Relaxed structures from a DFT study of gaseous SiCl2(NMe2)2; name: dichlorobis(dimethylamino)silane

They can include metastable forms and fragments. An ion may have rearranged or come apart. Learned potentials proposed many of the starting structures.

The neutral form of SiCl2(NMe2)2 (4 C, 2 Cl, 12 H, 2 N and 1 Si atoms, singlet), relaxed in ωB97X-D3(BJ):
21
pbc="F F F"
Si -0.155 0.651 -0.772
Cl 0.995 0.881 -2.464
Cl -1.686 2.012 -0.97
C -2.098 -1.282 -1.276
N -0.849 -0.888 -0.647
C 0.017 -2.018 -0.338
H -2.726 -0.404 -1.471
H -2.659 -1.963 -0.612
H -1.924 -1.807 -2.234
H -0.485 -2.704 0.368
H 0.949 -1.668 0.128
H 0.279 -2.592 -1.246
C 1.956 1.876 0.571
N 0.834 0.954 0.568
C 0.297 0.702 1.899
H 2.341 2.02 -0.446
H 2.775 1.474 1.193
H 1.672 2.864 0.98
H -0.051 1.635 2.381
H 1.07 0.25 2.545
H -0.553 0.007 1.842

The cation of SiCl2(NMe2)2 (4 C, 2 Cl, 12 H, 2 N and 1 Si atoms, charge +1, doublet), relaxed in ωB97X-D3(BJ):
21
pbc="F F F"
Si 0.02 1.141 -0.892
Cl -0.561 1.06 -2.8
Cl 0.644 2.959 -0.35
C 1.201 -1.369 -1.196
N 1.225 -0.062 -0.554
C 2.091 0.03 0.613
H 2.225 -1.634 -1.505
H 0.85 -2.14 -0.487
H 0.556 -1.36 -2.082
H 2.078 1.042 1.033
H 1.779 -0.698 1.382
H 3.123 -0.215 0.312
C -2.099 -0.539 -0.216
N -1.213 0.552 0.17
C -1.213 0.864 1.593
H -1.818 -1.468 0.31
H -2.07 -0.704 -1.299
H -3.13 -0.282 0.074
H -2.237 1.131 1.901
H -0.55 1.709 1.811
H -0.9 -0.017 2.181

The anion of SiCl2(NMe2)2 (4 C, 2 Cl, 12 H, 2 N and 1 Si atoms, charge -1, doublet), relaxed in ωB97X-D3(BJ):
21
pbc="F F F"
Si -0.356 0.564 -0.912
Cl 1.537 0.61 -2.277
Cl -2.584 1.043 -0.393
C -0.467 -2.069 -1.757
N -0.367 -1.163 -0.637
C -0.99 -1.681 0.561
H 0.032 -1.637 -2.637
H -1.521 -2.297 -2.027
H 0.03 -3.033 -1.526
H -2.069 -1.899 0.419
H -0.907 -0.947 1.375
H -0.492 -2.62 0.88
C 1.612 0.705 1.016
N 0.338 1.211 0.557
C 0.128 2.598 0.904
H 1.732 -0.344 0.709
H 1.672 0.757 2.123
H 2.471 1.273 0.601
H 0.904 3.267 0.472
H 0.152 2.733 2.004
H -0.856 2.931 0.546
